MgZr3O (Pm-3m)

This crystal was modelled from MgZr3N (Pm-3m; itself a constructed crystal) by replacing N by O.

How was it computed?
The geometry is from r2SCAN (our DFT code, 500 eV cutoff) under symmetry constraints. Values from the hybrid HSE06 (our DFT code), PBEsol (VASP) and the machine-learned potential MACE-MPA-0 follow a separate relaxation.

Computing times, on virtual CPUs of a shared AMD EPYC server
Method | k-points | One run
r2SCAN (our DFT code) | 8×8×8 | 17 s on 1 CPU
r2SCAN (VASP) | 8×8×8 | not given
PBEsol (VASP) | 8×8×8 | not given
MS2 (GPAW) | 8×8×8 | not given
MS-PBEl (VASP) | 8×8×8 | not given
HSE06 (our DFT code) | 8×8×8 | 29 s on 4 CPUs
MACE-MPA-0 | n/a | under 1 s on 1 CPU
One run is the wall time to compute the 5-atom cell from scratch, at fixed geometry with those k-points, plus any analysis of its bands, orbitals and charges, which differs between methods.

Where are the atoms?
The crystal is cubic, Pm-3m (No. 221), with a = 4.506 Å. Its sites are O 1b (1/2, 1/2, 1/2); Mg 1a (0, 0, 0); Zr 3c (0, 1/2, 1/2).

What is known of its stability?
At 0 K, r2SCAN finds it unstable, with imaginary vibration at the zone centre (down to 89i cm⁻¹), though PBEsol finds no imaginary vibration at the zone centre.

What does the calculation predict?
Property | r2SCAN | HSE06 | PBEsol | MACE-MPA-0
Formation energy (eV/atom) | −1.109 | −1.035 | −1.114 | −1.095
Volume per atom (Å³) | 18.30 | 18.10 | 17.81 | 18.55
Bulk modulus (GPa) | n/a | 126 | 126 | 117
Shear modulus (GPa) | n/a | 20 | 30 | 59
Debye temperature from elasticity (K) | n/a | 238 | 294 | 408
Highest TO phonon at Γ (cm⁻¹) | 457 | 462 | 483 | 423

It has no band gap in r2SCAN. It has none in HSE06 either.